Relaxed point defects in BC18OF15 (P-1)

Each is one defect in a periodic cell, named by the atoms that it adds and removes. Nearby atoms may have rearranged, and its site needn't be the most stable one. Unless it was free, the lattice is the bulk crystal's, which may come from another functional.

One B vacancy (B3C72F60O4, charge +1), loosely relaxed in r2SCAN+rVV10:
139
Lattice="-6.2894 -8.403 0.0253 -6.4402 8.2975 0.1562 -3.0495 1.7008 -15.154" pbc="T T T"
F -4.787 0.83 -15.049
F -7.371 2.549 -15.028
F -11.208 0.715 -14.876
F -11.856 5.989 -14.499
F -14.375 2.407 -14.424
F -9.53 4.649 -14.33
F -9.198 -3.354 -14.177
F -11.783 3.206 -14.195
F -5.062 3.603 -14.13
F -11.604 -2.016 -14.035
C -7.13 2.582 -13.707
C -10.98 6.331 -13.561
C -9.74 5.659 -13.515
C -9.376 -2.351 -13.31
F -9.243 1.699 -13.309
C -10.592 -1.686 -13.221
C -13.826 2.566 -13.213
C -5.946 3.138 -13.249
C -12.501 2.947 -13.099
F -5.889 -0.263 -12.853
C -4.769 -0.958 -12.831
C -8.075 2.144 -12.8
F -7.554 5.366 -12.682
C -8.704 6.029 -12.638
F -7.183 -2.686 -12.493
C -8.335 -1.993 -12.468
F -3.151 2.224 -12.456
C -10.751 -0.66 -12.303
C -8.149 -5.89 -12.218
F -11.919 -0.002 -12.247
C -5.726 3.277 -11.885
C -11.947 3.1 -11.839
F -10.663 3.505 -11.718
C -8.91 7.033 -11.744
C -10.192 7.745 -11.696
C -8.499 -0.968 -11.558
C -9.695 -0.265 -11.482
C -7.877 2.207 -11.417
F -4.658 3.952 -11.43
O -3.968 0.351 -11.049
C -6.669 2.775 -11.004
C -7.639 -5.719 -10.929
F -7.959 7.375 -10.903
F -7.506 -0.677 -10.698
C -12.719 2.892 -10.708
O -9.848 0.751 -10.603
B -8.954 1.774 -10.376
F -8.492 -3.255 -10.013
F -8.83 4.665 -9.904
C -8.438 -5.596 -9.677
F -6.386 2.876 -9.695
F -5.612 -2.494 -9.452
F -12.133 3.052 -9.514
F -5.831 5.584 -9.487
F -12.097 -0.118 -9.27
C -8.792 -4.319 -9.246
F -5.575 0.214 -9.144
C -9.172 2.491 -9.007
C -9.162 3.875 -8.854
F -8.528 8.808 -8.91
C -2.442 1.773 -8.814
C -5.959 -1.947 -8.28
C -6.128 6.162 -8.318
C -12.384 -0.86 -8.194
C -5.918 -0.568 -8.118
C -9.404 -4.05 -8.033
F -9.512 0.425 -7.882
C -9.517 1.774 -7.861
F -9.664 -2.786 -7.661
C -9.511 4.518 -7.679
C -3.077 2.014 -7.597
F -9.526 5.862 -7.609
F -6.365 -4.082 -7.327
F -6.431 4.05 -7.287
C -6.332 -2.743 -7.206
C -3.411 3.299 -7.204
C -6.434 5.389 -7.205
C -12.654 -0.268 -6.97
C -6.214 -0.007 -6.888
F -12.645 1.08 -6.948
F -3.321 0.978 -6.783
F -6.177 1.336 -6.809
C -9.848 2.374 -6.658
C -9.858 3.758 -6.568
C -6.646 -2.144 -5.995
F -3.983 3.537 -6.021
C -6.724 6.027 -6.009
C -6.572 -0.772 -5.78
C -6.687 7.409 -5.847
F -10.177 1.636 -5.592
F -10.218 4.35 -5.422
F -3.149 -1.205 -5.136
F -6.998 -2.965 -4.986
F -9.4 -1.127 -5.013
F -7.025 5.236 -4.957
F -8.242 -6.132 -4.503
B -6.901 8.112 -4.474
B -6.748 -0.11 -4.387
O -12.336 0.765 -4.249
F -8.124 2.342 -4.189
O -5.812 0.883 -4.148
C -2.769 -1.099 -3.852
C -9.068 -1.032 -3.712
C -6.105 -6.486 -3.579
C -7.299 -5.771 -3.614
C -1.496 -0.614 -3.54
C -7.814 -0.535 -3.337
C -5.968 1.932 -3.322
C -7.154 2.67 -3.324
F -11.192 -1.961 -3.199
F -4.898 -1.963 -3.247
F -8.668 -4.009 -2.851
C -3.689 -1.482 -2.89
C -7.514 -4.689 -2.781
C -10.011 -1.453 -2.792
C -11.54 2.245 -2.559
F -10.381 1.574 -2.492
F -3.778 1.65 -2.472
C -4.925 2.34 -2.489
C -7.332 3.743 -2.476
F -8.478 4.43 -2.483
C -1.2 -0.544 -2.178
C -7.56 -0.507 -1.964
C -5.304 -4.964 -1.887
C -6.514 -4.281 -1.909
F -12.715 -0.236 -1.58
C -5.091 3.418 -1.638
C -6.296 4.118 -1.635
C -3.346 -1.402 -1.548
F -6.355 -0.11 -1.504
C -9.713 -1.403 -1.437
C -2.092 -0.927 -1.193
F -6.706 -3.227 -1.104
F -4.337 -4.575 -1.048
C -8.475 -0.94 -1.024
F -4.131 3.756 -0.769
F -6.475 5.135 -0.778
F -4.196 -1.804 -0.602
F -10.587 -1.832 -0.525

One B vacancy (B3C72F60O4, charge -1), loosely relaxed in r2SCAN+rVV10:
139
Lattice="-6.2894 -8.403 0.0253 -6.4402 8.2975 0.1562 -3.0495 1.7008 -15.154" pbc="T T T"
F -4.84 0.936 -15.032
F -7.413 2.623 -15.022
F -11.233 0.75 -14.878
F -14.209 2.584 -14.488
F -11.8 6.117 -14.378
F -9.183 -3.327 -14.258
F -9.413 4.723 -14.307
F -11.556 -1.947 -14.132
F -11.61 3.228 -14.094
F -5.13 3.721 -14.122
C -7.161 2.636 -13.7
C -9.35 -2.334 -13.37
C -9.66 5.738 -13.43
C -10.863 6.431 -13.443
C -10.559 -1.656 -13.283
F -9.245 1.69 -13.302
C -13.724 2.653 -13.235
C -5.986 3.203 -13.238
C -12.393 2.966 -13.045
F -5.832 -0.171 -12.786
C -8.081 2.15 -12.795
C -4.638 -0.825 -12.718
F -9.423 -5.955 -12.633
C -8.675 6.156 -12.554
F -7.181 -2.718 -12.529
C -8.313 -2.003 -12.515
F -7.48 5.511 -12.535
C -8.14 -5.802 -12.308
C -10.721 -0.651 -12.342
F -11.876 0.027 -12.293
C -5.738 3.292 -11.879
C -3.665 -0.346 -11.783
C -11.9 3.038 -11.754
C -8.883 7.212 -11.694
C -8.481 -0.996 -11.585
C -9.672 -0.29 -11.502
F -10.61 3.366 -11.539
C -7.862 2.173 -11.416
F -4.681 3.976 -11.415
C -7.67 -5.733 -10.99
O -3.864 0.634 -11.001
C -6.655 2.741 -11.006
F -7.848 7.537 -10.875
F -7.511 -0.741 -10.692
C -12.742 2.807 -10.68
O -9.821 0.705 -10.59
B -8.929 1.73 -10.378
F -8.612 -3.287 -10.15
F -8.808 4.623 -9.873
C -8.488 -5.612 -9.746
F -6.358 2.808 -9.695
F -5.868 5.572 -9.468
F -5.712 -2.663 -9.418
F -12.204 2.875 -9.446
C -8.875 -4.335 -9.345
F -12.052 -0.128 -9.223
F -5.567 0.053 -9.16
C -9.15 2.44 -8.996
F -8.459 8.836 -8.851
C -2.45 1.786 -8.837
C -9.161 3.825 -8.847
C -6.02 -2.081 -8.257
C -6.165 6.153 -8.305
C -12.384 -0.871 -8.165
C -9.469 -4.046 -8.13
C -5.934 -0.7 -8.129
F -9.464 0.362 -7.877
C -9.495 1.713 -7.86
F -9.737 -2.767 -7.789
C -9.544 4.457 -7.674
C -3.078 2.043 -7.623
F -9.573 5.802 -7.593
F -6.455 -4.197 -7.261
C -3.441 3.33 -7.265
F -6.518 4.039 -7.288
C -6.396 -2.855 -7.165
C -6.496 5.381 -7.199
C -12.654 -0.283 -6.942
C -6.208 -0.125 -6.901
F -12.622 1.066 -6.907
F -3.276 1.031 -6.758
F -6.146 1.221 -6.844
C -9.857 2.306 -6.663
C -9.895 3.689 -6.574
F -3.995 3.586 -6.069
C -6.677 -2.229 -5.966
C -6.777 6.013 -6.003
C -6.573 -0.856 -5.772
C -6.712 7.393 -5.827
F -10.192 1.558 -5.603
F -10.278 4.272 -5.428
F -3.155 -1.239 -5.116
F -9.421 -1.181 -5.013
F -7.1 5.219 -4.956
F -7.032 -3.027 -4.933
F -8.237 -6.145 -4.462
B -6.914 8.095 -4.453
B -6.75 -0.164 -4.393
O -12.332 0.736 -4.223
O -5.827 0.835 -4.169
F -8.15 2.281 -4.243
C -2.781 -1.11 -3.829
C -9.085 -1.065 -3.712
C -6.088 -6.505 -3.558
C -7.279 -5.789 -3.585
C -1.512 -0.617 -3.521
C -7.184 2.626 -3.37
C -7.829 -0.573 -3.344
C -6.002 1.897 -3.344
F -11.221 -1.957 -3.196
F -4.904 -1.984 -3.223
C -3.701 -1.482 -2.866
C -7.478 -4.696 -2.761
F -8.629 -4.009 -2.831
C -10.034 -1.46 -2.787
C -11.513 2.234 -2.558
C -7.366 3.724 -2.553
F -8.517 4.411 -2.609
F -10.354 1.558 -2.497
F -3.818 1.656 -2.469
C -4.978 2.333 -2.509
C -1.235 -0.519 -2.156
C -7.58 -0.528 -1.971
C -5.254 -4.958 -1.901
C -6.463 -4.276 -1.919
C -5.147 3.439 -1.692
C -6.347 4.138 -1.716
F -12.748 -0.208 -1.561
C -3.375 -1.372 -1.521
F -6.372 -0.141 -1.513
C -9.741 -1.391 -1.432
C -2.13 -0.875 -1.165
F -4.27 -4.556 -1.091
F -6.641 -3.199 -1.139
C -8.498 -0.934 -1.023
F -4.172 3.808 -0.852
F -6.528 5.205 -0.93
F -4.239 -1.753 -0.583
F -10.62 -1.786 -0.516

One C vacancy (B4C71F60O4, charge +2), loosely relaxed in r2SCAN+rVV10:
139
Lattice="-6.2894 -8.403 0.0253 -6.4402 8.2975 0.1562 -3.0495 1.7008 -15.154" pbc="T T T"
F -4.952 0.749 -15.088
F -11.287 0.713 -15.011
F -11.524 3.42 -14.257
F -5.103 3.469 -14.273
F -9.211 -3.477 -14.06
F -11.565 -2.069 -14.103
F -9.313 4.811 -14.074
F -11.683 6.193 -14.059
C -13.635 2.539 -13.755
C -7.22 2.582 -13.792
F -3.017 1.805 -13.44
C -5.983 3.045 -13.371
F -9.347 1.779 -13.316
C -12.398 3.011 -13.343
C -9.402 -2.451 -13.227
C -10.599 -1.736 -13.242
C -9.486 5.846 -13.249
C -10.697 6.54 -13.228
C -8.145 2.171 -12.852
C -14.55 2.12 -12.811
C -4.422 -0.688 -12.52
F -5.579 -0.015 -12.504
C -10.771 -0.661 -12.383
F -11.917 0.032 -12.415
F -7.312 5.518 -12.372
C -8.45 6.218 -12.398
F -7.261 -2.813 -12.286
C -8.396 -2.104 -12.334
C -12.097 3.073 -11.989
C -5.691 3.091 -12.014
F -10.908 3.567 -11.593
F -4.497 3.568 -11.597
C -8.582 -1.032 -11.485
C -9.749 -0.268 -11.516
C -7.903 2.198 -11.476
C -8.627 7.289 -11.55
C -9.815 8.019 -11.537
C -14.293 2.154 -11.435
C -13.038 2.654 -11.067
C -6.644 2.678 -11.103
O -3.521 0.754 -10.839
O -9.906 0.782 -10.681
F -7.664 7.626 -10.674
F -7.631 -0.721 -10.59
B -2.597 1.749 -10.59
B -8.989 1.787 -10.44
F -8.763 4.662 -9.962
F -12.698 2.728 -9.762
F -6.308 2.755 -9.797
F -5.686 -2.767 -9.521
F -6.196 5.755 -9.391
F -5.579 -0.039 -9.318
F -8.531 -3.794 -9.191
F -12.031 0.077 -9.169
C -9.031 -6.136 -9.112
C -9.19 2.503 -9.066
C -9.104 3.886 -8.915
C -8.913 -4.858 -8.557
F -10.572 -2.236 -8.389
C -5.988 -2.165 -8.368
C -5.934 -0.783 -8.266
C -11.944 -2.119 -8.236
C -12.276 -0.657 -8.11
F -3.296 0.248 -7.958
C -3.169 1.538 -8.032
F -9.608 0.444 -7.939
C -9.565 1.796 -7.924
C -9.399 4.534 -7.725
F -9.326 5.88 -7.64
F -6.445 -4.253 -7.34
C -6.354 -2.91 -7.253
F -5.912 4.18 -7.161
C -9.32 -4.792 -7.127
C -6.217 -0.177 -7.05
C -6.087 5.489 -7.064
F -6.149 1.172 -7.039
C -12.706 -0.129 -6.934
F -12.93 1.196 -6.874
C -3.379 2.359 -6.816
C -9.886 2.408 -6.725
C -9.805 3.79 -6.623
F -9.329 -3.684 -6.414
C -6.634 -2.266 -6.055
C -6.562 -0.884 -5.899
C -6.573 6.081 -5.946
C -6.652 7.489 -5.809
F -10.292 1.677 -5.68
F -3.841 1.859 -5.699
F -10.133 4.397 -5.478
F -3.073 -1.074 -5.253
F -9.467 -1.152 -5.157
F -6.959 -3.049 -5.011
F -6.927 5.304 -4.917
B -6.778 -0.175 -4.521
B -6.884 8.194 -4.41
F -8.143 -6.035 -4.32
O -5.89 0.85 -4.285
F -8.201 2.305 -4.331
O -12.281 0.816 -4.183
C -9.117 -1.084 -3.854
C -2.764 -1.033 -3.937
C -5.99 -6.46 -3.463
C -7.859 -0.605 -3.483
C -1.511 -0.551 -3.548
C -7.177 -5.732 -3.439
F -11.258 -1.978 -3.353
F -4.901 -1.945 -3.441
C -6.067 1.879 -3.424
C -7.253 2.615 -3.432
C -3.713 -1.462 -3.03
C -10.066 -1.501 -2.935
C -7.345 -4.665 -2.583
F -8.475 -3.951 -2.619
C -5.044 2.281 -2.564
C -7.446 3.679 -2.574
F -8.582 4.387 -2.625
F -10.231 1.556 -2.487
F -3.888 1.602 -2.546
C -11.382 2.235 -2.473
C -1.262 -0.525 -2.172
C -7.612 -0.583 -2.107
C -5.106 -5.002 -1.75
C -6.312 -4.305 -1.725
C -3.42 -1.419 -1.672
C -5.222 3.348 -1.698
C -6.43 4.046 -1.701
C -9.775 -1.458 -1.577
F -6.409 -0.193 -1.645
F -12.789 -0.232 -1.537
C -8.536 -0.997 -1.162
C -2.188 -0.951 -1.241
F -4.121 -4.67 -0.912
F -6.488 -3.276 -0.895
F -6.615 5.08 -0.874
F -4.3 -1.849 -0.774
F -4.25 3.695 -0.849
F -10.658 -1.882 -0.678
F -10.883 0.816 0.094
F -4.459 0.87 0.055

One C vacancy (B4C71F60O4, charge -2), loosely relaxed in r2SCAN+rVV10:
139
Lattice="-6.2894 -8.403 0.0253 -6.4402 8.2975 0.1562 -3.0495 1.7008 -15.154" pbc="T T T"
F -4.75 0.735 -15.057
F -11.178 0.742 -14.99
F -11.526 -2.022 -14.266
F -11.634 3.374 -14.331
F -9.193 -3.466 -14.196
F -5.153 3.588 -14.194
F -9.24 4.85 -13.952
F -11.639 6.176 -13.873
C -7.23 2.59 -13.772
C -13.761 2.574 -13.698
F -9.34 1.708 -13.371
C -12.483 2.984 -13.368
C -9.409 -2.476 -13.315
C -10.587 -1.744 -13.348
F -3.156 1.972 -13.267
C -6.031 3.104 -13.312
C -9.411 5.902 -13.126
C -10.632 6.556 -13.063
C -8.163 2.134 -12.864
C -14.636 2.211 -12.688
C -10.779 -0.693 -12.464
F -11.913 0.019 -12.532
C -8.442 -2.173 -12.372
C -4.362 -0.669 -12.36
F -7.179 5.701 -12.381
F -7.311 -2.888 -12.308
F -5.551 -0.032 -12.348
C -8.361 6.342 -12.338
C -12.11 3.007 -12.036
C -5.771 3.154 -11.951
F -10.866 3.426 -11.713
C -9.786 -0.334 -11.559
C -7.871 -6.084 -11.49
C -8.642 -1.12 -11.501
C -7.953 2.158 -11.486
F -4.624 3.699 -11.522
C -8.538 7.417 -11.486
C -9.757 8.089 -11.399
C -13.005 2.622 -11.05
C -6.724 2.68 -11.063
O -9.949 0.713 -10.719
O -3.506 0.807 -10.711
F -7.526 7.821 -10.708
F -7.709 -0.841 -10.581
B -9.063 1.734 -10.473
B -8.876 -6.556 -10.357
F -9.213 4.606 -10.106
F -12.541 2.641 -9.789
F -6.43 2.728 -9.759
F -8.253 -3.636 -9.476
F -5.607 -2.721 -9.47
F -6.974 5.571 -9.388
F -5.744 -0.015 -9.333
F -11.735 -0.423 -9.211
C -9.284 2.46 -9.113
C -9.01 -5.946 -9.021
C -9.331 3.848 -9
F -11.191 -3.119 -8.841
C -8.711 -4.606 -8.618
C -5.956 -2.131 -8.321
C -6.054 5.873 -8.312
C -6.012 -0.748 -8.249
C -12.179 -1.096 -8.118
F -9.392 0.401 -7.937
C -9.486 1.746 -7.936
C -3.433 1.931 -7.913
C -9.553 4.495 -7.798
F -3.668 0.599 -7.719
F -9.606 5.836 -7.736
C -9.216 -4.344 -7.375
F -6.119 -4.228 -7.234
C -6.214 -2.89 -7.187
F -6.627 3.895 -7.099
C -6.504 5.252 -7.076
C -12.447 -0.439 -6.964
C -6.297 -0.143 -7.039
F -12.281 0.912 -6.982
F -6.361 1.2 -7.024
C -3.562 2.875 -6.932
F -9.29 -3.14 -6.751
C -9.751 2.356 -6.723
C -9.776 3.739 -6.655
C -6.523 -2.246 -6.004
C -6.831 5.963 -5.969
C -6.543 -0.86 -5.871
C -6.664 7.357 -5.811
F -4.098 2.734 -5.691
F -10.006 1.624 -5.632
F -10.068 4.34 -5.491
F -9.389 -1.095 -5.113
F -3.155 -1.087 -5.142
F -6.775 -3.024 -4.926
F -7.286 5.239 -4.897
B -6.715 -0.13 -4.509
B -6.838 8.075 -4.513
F -8.148 -6.131 -4.43
O -5.807 0.884 -4.289
F -8.099 2.369 -4.282
O -12.238 0.738 -4.229
C -2.735 -1.055 -3.866
C -9.04 -1.047 -3.822
C -5.994 -6.518 -3.568
C -7.183 -5.792 -3.564
C -7.788 -0.545 -3.449
C -5.955 1.916 -3.423
C -7.127 2.66 -3.407
C -7.882 7.666 -3.395
F -11.124 -2.059 -3.292
F -4.881 -1.892 -3.272
C -9.962 -1.512 -2.898
C -3.655 -1.45 -2.908
F -8.532 -4.019 -2.772
C -7.377 -4.708 -2.727
C -11.416 2.219 -2.565
C -4.927 2.292 -2.563
F -10.246 1.553 -2.526
F -3.775 1.603 -2.545
C -7.305 3.702 -2.518
F -8.453 4.392 -2.523
C -1.149 -0.613 -2.19
C -7.529 -0.521 -2.08
C -5.151 -4.992 -1.881
C -6.356 -4.305 -1.884
C -5.098 3.341 -1.672
C -3.311 -1.413 -1.567
F -12.642 -0.362 -1.587
F -6.328 -0.116 -1.613
C -6.291 4.048 -1.643
C -9.662 -1.46 -1.546
C -2.047 -0.982 -1.203
F -6.534 -3.243 -1.075
C -8.438 -0.959 -1.14
F -4.17 -4.624 -1.039
F -4.117 3.65 -0.808
F -6.474 5.06 -0.779
F -10.52 -1.922 -0.635
F -4.179 -1.807 -0.625
F -4.435 0.893 0.062
F -11.094 0.87 0.164

One C vacancy (B4C71F60O4, charge +1, atomic moments summing to 0.6 μB), loosely relaxed in r2SCAN+rVV10:
139
Lattice="-6.2894 -8.403 0.0253 -6.4402 8.2975 0.1562 -3.0495 1.7008 -15.154" pbc="T T T"
F -4.948 0.744 -15.08
F -11.274 0.709 -15.008
F -11.528 3.415 -14.257
F -5.112 3.474 -14.272
F -9.2 -3.49 -14.054
F -11.55 -2.076 -14.106
F -9.312 4.81 -14.083
F -11.686 6.188 -14.049
C -7.226 2.582 -13.793
C -13.642 2.537 -13.747
F -3.026 1.817 -13.431
C -5.991 3.047 -13.369
F -9.355 1.778 -13.319
C -12.403 3.007 -13.342
C -9.486 5.846 -13.255
C -9.397 -2.464 -13.217
C -10.587 -1.744 -13.239
C -10.694 6.539 -13.222
C -8.152 2.169 -12.854
C -14.556 2.125 -12.798
C -4.419 -0.689 -12.514
F -5.581 -0.023 -12.495
C -10.763 -0.666 -12.384
F -11.907 0.031 -12.428
F -7.308 5.528 -12.394
C -8.45 6.227 -12.414
F -7.265 -2.823 -12.26
C -8.401 -2.114 -12.318
C -12.102 3.067 -11.989
C -5.699 3.096 -12.012
F -10.911 3.558 -11.593
F -4.509 3.581 -11.597
C -8.617 7.3 -11.565
C -8.585 -1.039 -11.471
C -9.747 -0.275 -11.514
C -7.907 2.196 -11.479
C -9.807 8.022 -11.54
C -14.297 2.158 -11.425
C -13.039 2.651 -11.058
C -6.651 2.678 -11.098
O -3.51 0.751 -10.833
O -9.905 0.778 -10.678
F -7.646 7.641 -10.703
F -7.636 -0.73 -10.573
B -2.592 1.751 -10.556
B -8.995 1.786 -10.441
F -8.791 4.664 -9.97
F -12.688 2.727 -9.759
F -6.318 2.752 -9.793
F -5.661 -2.758 -9.507
F -6.249 5.744 -9.399
F -5.592 -0.033 -9.318
F -8.513 -3.755 -9.214
F -12.042 0.068 -9.178
C -9.034 -6.111 -9.101
C -9.199 2.505 -9.071
C -9.12 3.888 -8.918
C -8.909 -4.828 -8.568
F -10.596 -2.262 -8.458
C -5.976 -2.159 -8.355
C -5.94 -0.775 -8.262
C -11.963 -2.131 -8.249
C -12.284 -0.677 -8.113
F -3.32 0.248 -7.959
C -3.193 1.553 -8.019
F -9.6 0.449 -7.942
C -9.566 1.799 -7.926
C -9.405 4.538 -7.728
F -9.334 5.882 -7.643
F -6.383 -4.258 -7.326
C -9.32 -4.779 -7.159
C -6.328 -2.914 -7.244
F -5.933 4.174 -7.173
C -6.094 5.492 -7.072
C -6.235 -0.175 -7.048
F -6.193 1.175 -7.032
C -12.705 -0.142 -6.939
F -12.913 1.189 -6.88
C -3.395 2.367 -6.837
C -9.882 2.408 -6.725
C -9.8 3.79 -6.626
F -9.34 -3.676 -6.43
C -6.624 -2.268 -6.054
C -6.571 -0.886 -5.898
C -6.564 6.083 -5.948
C -6.66 7.488 -5.806
F -10.283 1.678 -5.678
F -3.864 1.9 -5.696
F -10.122 4.397 -5.478
F -9.462 -1.15 -5.155
F -3.078 -1.068 -5.242
F -6.946 -3.052 -5.007
F -6.91 5.297 -4.913
B -6.78 -0.179 -4.52
B -6.878 8.191 -4.411
F -8.128 -6.026 -4.337
O -5.888 0.841 -4.287
F -8.196 2.298 -4.338
O -12.272 0.805 -4.175
C -9.116 -1.084 -3.851
C -2.76 -1.029 -3.93
C -5.984 -6.46 -3.464
C -7.162 -5.723 -3.453
C -7.857 -0.608 -3.478
C -1.508 -0.55 -3.539
F -4.894 -1.945 -3.436
C -6.064 1.877 -3.43
C -7.246 2.611 -3.441
F -11.255 -1.98 -3.338
C -3.707 -1.461 -3.021
C -10.059 -1.501 -2.929
C -7.337 -4.659 -2.593
F -8.475 -3.952 -2.631
C -5.042 2.28 -2.573
C -7.439 3.676 -2.583
F -8.581 4.377 -2.633
F -10.229 1.558 -2.47
F -3.884 1.603 -2.55
C -11.386 2.234 -2.468
C -1.255 -0.529 -2.165
C -7.604 -0.586 -2.104
C -5.114 -5 -1.749
C -6.315 -4.3 -1.728
C -3.414 -1.422 -1.664
C -5.224 3.35 -1.71
C -6.428 4.047 -1.711
C -9.763 -1.462 -1.574
F -6.399 -0.194 -1.645
F -12.784 -0.24 -1.52
C -8.525 -1.001 -1.16
C -2.182 -0.955 -1.235
F -4.131 -4.668 -0.904
F -6.497 -3.273 -0.889
F -4.251 3.696 -0.857
F -6.618 5.083 -0.881
F -4.297 -1.855 -0.768
F -10.644 -1.89 -0.673
F -10.891 0.815 0.101
F -4.464 0.869 0.052

One C vacancy (B4C71F60O4, charge -1, atomic moments summing to 0.6 μB), loosely relaxed in r2SCAN+rVV10:
139
Lattice="-6.2894 -8.403 0.0253 -6.4402 8.2975 0.1562 -3.0495 1.7008 -15.154" pbc="T T T"
F -4.767 0.724 -15.059
F -11.18 0.745 -14.982
F -11.526 -2.022 -14.257
F -11.634 3.389 -14.32
F -9.19 -3.466 -14.18
F -5.135 3.568 -14.205
F -9.261 4.846 -13.951
F -11.652 6.18 -13.866
C -7.226 2.595 -13.776
C -13.755 2.572 -13.711
F -9.345 1.735 -13.365
C -12.482 2.992 -13.367
C -9.406 -2.468 -13.308
C -10.585 -1.737 -13.345
F -3.146 1.937 -13.289
C -6.017 3.094 -13.324
C -9.422 5.898 -13.128
C -10.642 6.557 -13.065
C -8.162 2.148 -12.866
C -14.634 2.192 -12.713
C -10.775 -0.683 -12.463
F -11.912 0.026 -12.528
C -8.441 -2.159 -12.365
C -4.366 -0.668 -12.358
F -7.187 5.677 -12.39
F -7.314 -2.883 -12.287
F -5.548 -0.027 -12.329
C -8.362 6.323 -12.346
C -12.112 3.017 -12.033
C -5.754 3.134 -11.963
F -10.882 3.454 -11.698
C -9.782 -0.318 -11.559
C -7.867 -6.1 -11.514
C -8.637 -1.101 -11.498
C -7.947 2.167 -11.488
F -4.589 3.651 -11.532
C -8.536 7.396 -11.492
C -9.75 8.068 -11.406
C -13.012 2.622 -11.057
C -6.709 2.672 -11.072
O -9.947 0.73 -10.719
O -3.477 0.778 -10.679
F -7.531 7.795 -10.703
F -7.706 -0.827 -10.57
B -9.057 1.747 -10.472
B -8.878 -6.583 -10.411
F -9.183 4.628 -10.095
F -12.58 2.649 -9.783
F -6.402 2.708 -9.767
F -5.651 -2.731 -9.476
F -8.314 -3.647 -9.446
F -6.86 5.53 -9.421
F -5.696 -0.015 -9.323
F -11.773 -0.396 -9.221
C -9.034 -5.934 -9.05
C -9.279 2.476 -9.112
C -9.32 3.863 -8.995
F -11.087 -3.077 -8.808
C -8.819 -4.604 -8.668
C -5.97 -2.132 -8.322
C -6.019 5.884 -8.318
C -5.989 -0.749 -8.244
C -12.195 -1.082 -8.128
F -9.404 0.415 -7.94
C -9.494 1.761 -7.937
C -3.346 1.932 -7.909
C -9.557 4.509 -7.794
F -3.607 0.645 -7.71
F -9.602 5.853 -7.733
C -9.289 -4.335 -7.339
F -6.253 -4.231 -7.258
C -6.254 -2.885 -7.192
F -6.563 3.893 -7.12
C -6.465 5.255 -7.089
C -12.477 -0.436 -6.969
C -6.266 -0.143 -7.032
F -12.36 0.922 -6.992
F -6.295 1.203 -7.02
C -3.524 2.904 -6.879
F -9.249 -3.152 -6.734
C -9.771 2.368 -6.726
C -9.797 3.752 -6.655
C -6.535 -2.24 -6.001
C -6.8 5.953 -5.972
C -6.527 -0.855 -5.865
C -6.664 7.349 -5.814
F -4.099 2.708 -5.695
F -10.032 1.635 -5.638
F -10.096 4.352 -5.494
F -3.153 -1.083 -5.152
F -9.38 -1.099 -5.11
F -6.814 -3.023 -4.937
F -7.233 5.218 -4.904
F -8.149 -6.132 -4.451
B -6.709 -0.126 -4.496
B -6.839 8.069 -4.507
O -5.804 0.889 -4.283
F -8.102 2.367 -4.268
O -12.248 0.733 -4.24
C -2.738 -1.058 -3.871
C -9.035 -1.047 -3.814
C -6 -6.524 -3.57
C -7.186 -5.798 -3.573
C -7.783 -0.544 -3.443
C -5.957 1.917 -3.408
C -7.132 2.658 -3.389
C -7.885 7.66 -3.395
F -11.125 -2.052 -3.293
F -4.886 -1.894 -3.286
C -9.961 -1.51 -2.895
C -3.661 -1.454 -2.918
F -8.535 -4.026 -2.789
C -7.381 -4.716 -2.735
C -11.422 2.208 -2.565
F -10.254 1.541 -2.525
F -3.774 1.61 -2.541
C -4.929 2.295 -2.55
C -7.312 3.7 -2.5
F -8.459 4.392 -2.507
C -1.159 -0.62 -2.188
C -7.526 -0.522 -2.073
C -5.161 -5.003 -1.881
C -6.365 -4.313 -1.886
C -5.098 3.343 -1.656
C -3.323 -1.421 -1.575
F -12.655 -0.366 -1.585
F -6.326 -0.118 -1.607
C -6.295 4.045 -1.628
C -9.661 -1.459 -1.542
C -2.06 -0.992 -1.206
F -6.542 -3.252 -1.079
C -8.438 -0.959 -1.133
F -4.181 -4.635 -1.038
F -4.118 3.653 -0.795
F -6.477 5.058 -0.765
F -10.521 -1.917 -0.632
F -4.19 -1.815 -0.635
F -4.437 0.897 0.061
F -11.079 0.871 0.153
